Relaxed surfaces of La8RuTa7O31N (P1)

Miller indices refer to the conventional cell with roughly a = 11.3 Å, b = 7.5 Å, c = 7.8 Å, alpha = 90.0°, beta = 90.0°, gamma = 90.0°. A slab's termination, or an adsorbate's site, needn't be the most stable one. Unless it was free, the lattice is the bulk crystal's, which may come from another functional.

A (001) slab (16 La, 2 N, 62 O, 2 Ru and 14 Ta atoms), relaxed in r2SCAN with the first 43 atoms held:
96
Lattice="7.4349 0 0 -0.0554 11.2211 0 0 0 31.6241" pbc="T T F"
Ta 3.73 2.874 12.139
La 5.575 6.026 12.104
Ta 7.39 2.869 12.151
O 0.457 4.78 12.182
O 3.214 4.764 12.164
O 4.12 8.34 12.153
O 1.84 2.289 12.376
O 1.852 7.987 13.685
Ta 7.366 8.514 13.94
O 0.412 10.438 13.943
O 3.236 10.383 13.95
La 5.55 0.419 14.038
O 4.06 2.705 14.042
O 7.047 2.713 14.047
La 1.881 5.579 14.024
O 4.192 6.569 14.092
O 6.938 6.63 14.143
Ru 3.666 8.502 14.334
O 5.552 9.155 14.363
O 1.838 2.136 15.69
O 0.485 4.668 15.878
O 3.203 4.668 15.894
N 3.394 8.414 15.934
La 5.531 5.78 15.977
O 0.415 8.556 15.978
La 1.742 10.89 15.975
O 4.173 0.876 16.116
O 6.952 0.875 16.113
Ta 0.009 2.801 16.071
Ta 3.669 2.775 16.075
O 5.556 3.353 16.309
O 5.539 8.895 17.615
O 4.182 6.464 17.906
O 6.952 6.475 17.856
Ta 0.017 8.366 17.87
La 5.584 0.118 17.959
O 0.355 2.95 17.977
O 3.334 2.932 17.977
La 1.833 5.178 17.984
O 3.187 10.191 18.023
O 0.465 10.266 18.063
O 1.85 7.719 18.284
Ta 3.715 8.333 18.259
O 0.001 4.412 7.449
O 3.586 4.438 7.518
O 1.786 2.206 7.68
La 5.539 5.536 8.125
O 3.953 0.843 8.2
O 7.049 0.85 8.196
O 0.644 8.698 8.194
Ta 0.012 2.744 8.318
Ta 3.577 2.718 8.326
La 1.603 10.83 8.279
O 5.517 3.057 8.613
O 5.503 8.825 9.616
O 6.989 6.407 9.819
La 5.527 0.103 9.945
O 4.116 6.44 9.888
Ta 0.005 8.362 9.952
O 3.158 10.09 10.006
O 0.456 3.147 10.056
O 3.164 3.112 10.072
La 1.814 5.291 10.245
O 0.412 10.28 10.236
O 1.856 7.705 10.449
Ta 3.719 8.301 10.412
O 4.142 1.014 11.737
O 5.551 3.531 11.683
O 6.892 1.055 11.777
O 7.044 8.28 11.96
La 1.836 11.042 12.187
O 5.566 3.593 19.67
O 4.228 0.99 19.752
O 6.9 1.009 19.765
O 6.993 8.352 19.861
O 4.143 8.283 20.001
Ta 3.765 2.877 20.138
Ta 7.385 2.89 20.137
O 0.504 4.816 20.095
O 3.222 4.81 20.13
La 1.871 11.125 20.089
La 5.483 6.011 20.203
O 1.86 2.308 20.253
Ta 7.292 8.575 21.682
O 3.449 10.383 21.728
O 0.299 10.451 21.737
La 5.595 0.528 21.787
O 1.789 8.143 21.836
O 4.145 2.552 21.888
O 7.015 2.596 21.893
La 1.847 5.722 21.861
O 7.081 6.683 22.049
O 3.974 6.708 22.079
Ru 3.658 8.61 22.443
O 5.602 9.102 22.414
N 3.404 8.7 24.016

A (001) slab (16 La, 2 N, 62 O, 2 Ru and 14 Ta atoms), relaxed in r2SCAN with the first 37 atoms held:
96
Lattice="7.4349 0 0 -0.0554 11.2211 0 0 0 30.073" pbc="T T F"
La 5.55 0.419 12.113
O 4.06 2.705 12.117
O 7.047 2.713 12.121
La 1.881 5.579 12.099
O 4.192 6.569 12.166
O 6.938 6.63 12.218
Ru 3.666 8.502 12.409
O 5.552 9.155 12.438
O 1.838 2.136 13.764
O 0.485 4.668 13.953
O 3.203 4.668 13.969
N 3.394 8.414 14.009
La 1.742 10.89 14.05
Ta 0.009 2.801 14.146
Ta 3.669 2.775 14.149
La 5.531 5.78 14.052
O 0.415 8.556 14.052
O 4.173 0.876 14.191
O 6.952 0.875 14.187
O 5.556 3.353 14.383
O 5.539 8.895 15.69
O 6.952 6.475 15.93
Ta 0.017 8.366 15.945
La 5.584 0.118 16.033
O 4.182 6.464 15.981
O 0.355 2.95 16.051
O 3.334 2.932 16.051
La 1.833 5.178 16.059
O 3.187 10.191 16.097
O 0.465 10.266 16.138
Ta 3.715 8.333 16.333
O 1.85 7.719 16.359
O 5.571 3.505 17.714
O 4.199 0.965 17.875
O 6.928 0.977 17.886
O 7.075 8.346 17.979
La 1.827 11.074 18.019
O 5.553 8.803 7.646
O 1.83 7.994 8.043
O 4.013 6.444 8.146
O 7.072 6.465 8.147
La 5.591 0.131 8.216
O 0.237 10.262 8.168
O 3.424 10.255 8.196
O 0.402 3.083 8.286
O 3.27 3.078 8.276
La 1.828 5.013 8.294
Ta 7.368 8.328 8.308
Ta 3.751 8.322 8.383
O 5.556 3.473 9.872
O 4.229 0.928 9.984
O 6.898 0.922 9.988
La 5.488 5.877 10.049
La 1.835 11.068 9.953
Ta -0.005 2.849 10.086
Ta 3.69 2.838 10.068
O 7.063 8.38 10.139
O 4.08 8.326 10.165
O 0.49 4.769 10.323
O 3.199 4.762 10.305
O 1.845 2.157 10.492
O 1.846 7.982 11.766
O 0.437 10.412 12.031
O 3.235 10.361 12.005
Ta 7.376 8.51 12.095
Ta 7.417 2.848 17.934
Ta 3.73 2.874 17.927
La 5.633 6.118 18.018
O 4.14 8.276 18.108
O 0.473 4.737 18.196
O 3.209 4.715 18.195
O 1.85 2.278 18.364
O 1.886 7.865 19.673
O 0.378 10.467 19.804
O 3.188 10.316 19.93
La 5.505 0.237 20.033
O 4.089 2.636 19.985
O 7 2.687 19.975
Ta -0.016 8.503 20.003
La 1.866 5.523 20.118
O 4.207 6.509 20.133
O 6.929 6.6 20.162
O 5.554 9.081 20.347
Ru 3.659 8.432 20.37
Ta 3.728 2.692 21.783
Ta 7.321 2.738 21.772
O 0.533 8.787 21.808
La 1.624 10.83 21.801
O 0.201 4.643 21.927
O 3.4 4.621 21.921
La 5.514 5.752 21.864
O 7.05 0.847 22.027
O 1.795 2.362 22.038
N 3.403 8.429 21.968
O 3.955 0.829 22.059
O 5.52 3.186 22.488

A (100) slab (8 La, 1 N, 31 O, 1 Ru and 7 Ta atoms), relaxed in r2SCAN with the first 12 atoms held:
48
Lattice="7.4349 0 0 0.0131 7.8697 0 0 0 26.5997" pbc="T T F"
O 4.235 2.976 12.335
O 6.98 3.027 12.273
O 6.994 6.74 12.423
O 4.224 6.79 12.433
La 5.617 0.989 12.88
La 5.573 4.863 13.121
La 1.924 2.91 13.325
La 1.875 6.87 13.719
O 0.499 1.069 14.127
O 3.257 1.051 14.142
O 0.528 4.765 14.232
O 3.246 4.781 14.232
La 1.794 4.897 8.333
O 0.482 2.885 8.494
O 3.224 3.003 8.558
O 0.537 6.911 8.621
O 3.228 6.776 8.691
La 1.925 1.032 8.801
O 5.5 3.354 9.945
O 5.586 6.321 10.148
Ta 7.25 2.954 10.344
O 4.074 0.985 10.421
O 0.495 4.856 10.36
O 7.115 0.939 10.45
Ru 3.651 3.26 10.462
Ta 7.4 6.814 10.489
Ta 3.835 7.037 10.523
N 3.263 4.835 10.601
O 1.863 2.464 10.883
O 1.888 7.213 11.064
O 5.599 0.589 15.498
O 5.601 5.275 15.61
Ta 0.073 1.016 16.063
Ta 3.69 1.018 16.07
O 4.199 2.936 16.135
O 6.997 2.933 16.138
Ta 0.11 4.867 16.127
Ta 3.654 4.875 16.149
O 0.358 6.866 16.068
O 3.428 6.867 16.096
O 1.88 1.431 16.462
O 1.883 4.421 16.619
La 5.611 6.865 17.815
O 4.249 0.941 17.939
O 6.956 0.933 17.933
O 4.25 4.919 18.005
O 6.956 4.923 17.998
La 5.607 2.934 18.134

A (01-1) slab (16 La, 2 N, 62 O, 2 Ru and 14 Ta atoms), relaxed in r2SCAN with the first 36 atoms held:
96
Lattice="10.8354 0 0 0.0511 11.2211 0 0 0 26.8725" pbc="T T F"
O 1.507 1.014 11.64
O 6.997 4.581 11.618
O 1.583 8.273 11.753
O 7.006 8.499 11.75
Ta 2.044 2.872 11.855
La 9.861 0.319 12
La 4.579 5.189 12.028
Ta 7.142 2.698 12.076
O 4.327 7.699 12.236
O 9.73 9.074 12.235
O 7.472 0.776 12.43
O 2.111 4.743 12.43
O 10.814 6.544 13.096
O 5.389 10.229 13.095
N 0.135 2.799 13.22
O 5.549 2.86 13.164
Ta 5.864 8.349 13.303
Ta 0.432 8.438 13.303
La 8.546 5.637 13.424
La 3.12 11.092 13.389
O 2.83 2.315 13.624
O 8.277 3.23 13.644
O 0.811 10.337 13.634
O 6.23 6.439 13.653
O 9.418 0.836 14.476
Ru 9.994 2.716 14.517
O 3.978 4.738 14.476
O 1.899 7.862 14.515
O 7.325 8.932 14.515
La 7.078 0.136 14.735
La 1.638 5.436 14.732
Ta 4.33 2.847 14.836
O 4.776 0.948 15.036
O 4.646 8.264 14.989
O 10.06 8.514 14.984
O 10.183 4.651 15.059
N 6.002 2.691 7.693
O 9.273 4.13 8.593
O 10.831 1.313 9.002
Ru 5.219 2.777 9.086
O 7.728 7.725 9.072
O 2.354 9.176 9.109
O 4.418 0.952 9.183
La 2.319 0.13 9.405
La 7.481 5.581 9.412
Ta 10.132 2.876 9.616
O 5.22 4.572 9.645
O 10.461 8.101 9.688
O 5.069 8.735 9.69
O 3.032 6.506 10.269
O 8.511 10.352 10.315
O 6.388 2.021 10.418
O 0.78 3.682 10.443
Ta 3.435 8.392 10.442
Ta 8.818 8.427 10.436
La 6.073 10.628 10.608
La 0.74 6.328 10.665
O 3.558 2.925 10.895
O 9.035 2.502 11.091
O 8.928 6.443 11.122
O 3.513 10.298 11.232
O 8.117 6.45 15.65
O 2.727 10.365 15.666
O 0.419 2.175 15.899
La 5.73 5.874 15.952
Ta 8.486 8.323 15.968
Ta 3.065 8.449 15.967
La 0.275 11.015 15.962
O 5.767 3.399 16.052
O 3.144 2.669 16.331
O 8.625 2.7 16.408
O 3.361 6.697 16.729
O 8.657 10.145 16.693
O 1.283 4.818 17.053
La 3.891 0.526 17.223
O 6.406 0.87 17.166
O 6.692 7.987 17.217
O 1.3 8.785 17.205
La 9.578 4.953 17.312
Ta 7.129 2.773 17.436
O 9.526 7.504 17.624
O 4.087 9.293 17.646
Ta 1.374 2.825 17.675
O 1.65 0.895 17.786
O 7.218 4.648 17.785
O 10.611 3.185 18.499
Ta 0.08 8.367 18.546
Ta 5.484 8.424 18.561
La 2.685 5.695 18.828
O 2.647 3.452 18.943
La 8.053 11.091 18.862
O 7.659 2.074 19.101
O 4.76 6.923 19.319
O 10.157 9.872 19.277
O 0.884 7.077 19.581
O 6.308 9.694 19.608

A (011) slab (16 La, 2 N, 62 O, 2 Ru and 14 Ta atoms), relaxed in r2SCAN with the first 36 atoms held:
96
Lattice="10.8174 0 0 -0.025 11.2212 0 0 0 27.122" pbc="T T F"
O 2.805 1.04 11.839
O 8.231 4.607 11.893
O 2.679 8.299 11.889
O 8.089 8.525 11.893
Ta 7.786 2.724 12.073
La 10.531 5.456 12.125
La 5.135 0.155 12.172
O 7.457 0.802 12.431
Ta 2.616 2.9 12.379
O 10.758 7.883 12.362
O 5.347 8.953 12.366
O 2.042 4.77 12.47
O 4.246 6.482 13.229
O 9.66 10.365 13.235
O 0.896 2.343 13.266
O 6.284 3.258 13.293
La 6.513 5.666 13.538
La 1.125 11.121 13.503
Ta 3.877 8.374 13.58
Ta 9.291 8.441 13.571
O 8.937 2.688 13.823
O 8.821 6.575 13.791
O 3.414 10.272 13.762
O 3.613 2.91 13.893
O 5.524 0.867 14.49
O 0.104 4.768 14.45
O 7.759 9.112 14.637
O 2.353 7.736 14.658
La 8.022 0.357 14.794
Ta 10.588 2.879 14.831
La 2.582 5.228 14.909
Ru 5.511 2.75 15.059
O 10.439 8.297 15.131
O 5.035 8.547 15.126
O 10.418 0.981 15.296
O 4.976 4.685 15.269
O 9.787 7.081 7.309
O 4.339 9.704 7.294
O 2.774 6.901 7.618
O 8.195 9.849 7.559
O 6.003 2.115 7.903
O 0.134 3.405 7.865
La 0.655 5.591 8.044
La 6.115 11.093 8.07
Ta 3.518 8.417 8.327
Ta 8.934 8.357 8.327
O 3.15 2.488 8.505
O 5.128 4.682 9.116
O 10.685 1.022 9.193
Ta 4.822 2.759 9.233
O 7.532 7.498 9.243
O 2.123 9.296 9.233
La 2.134 0.613 9.529
Ru 10.623 2.901 9.651
O 9.825 4.767 9.693
La 7.364 5.046 9.672
O 4.725 8.001 9.682
O 10.123 8.838 9.673
O 4.698 0.776 9.839
O 1.256 6.647 10.196
O 6.788 10.106 10.159
O 6.638 2.861 10.538
N 1.186 3.084 10.507
O 9.301 2.165 10.945
La 3.728 5.856 10.938
Ta 6.505 8.349 10.927
Ta 1.102 8.48 10.908
La 9.171 10.928 10.939
O 3.941 3.428 11.068
O 6.161 6.438 11.226
O 0.757 10.361 11.227
O 7.041 6.366 15.736
O 1.541 10.345 15.74
N 6.866 2.863 15.934
O 1.549 3.068 15.928
La 9.621 6.299 16.202
La 4.192 10.549 16.24
O 4.263 1.935 16.436
O 9.643 3.61 16.431
Ta 6.825 8.323 16.482
Ta 1.477 8.431 16.475
O 1.143 6.486 16.569
O 6.404 10.181 16.696
O 8.428 0.966 17.095
O 8.496 8.061 17.197
O 3.109 8.733 17.225
Ta 2.779 2.657 17.298
La 5.697 5.294 17.532
La 0.09 0.052 17.584
Ta 8.696 2.667 17.807
O 5.785 7.485 17.797
O 0.358 9.103 17.827
O 3.461 4.223 17.958
O 2.129 1.22 18.228
O 7.377 3.853 18.433
O 10.031 2.179 18.901
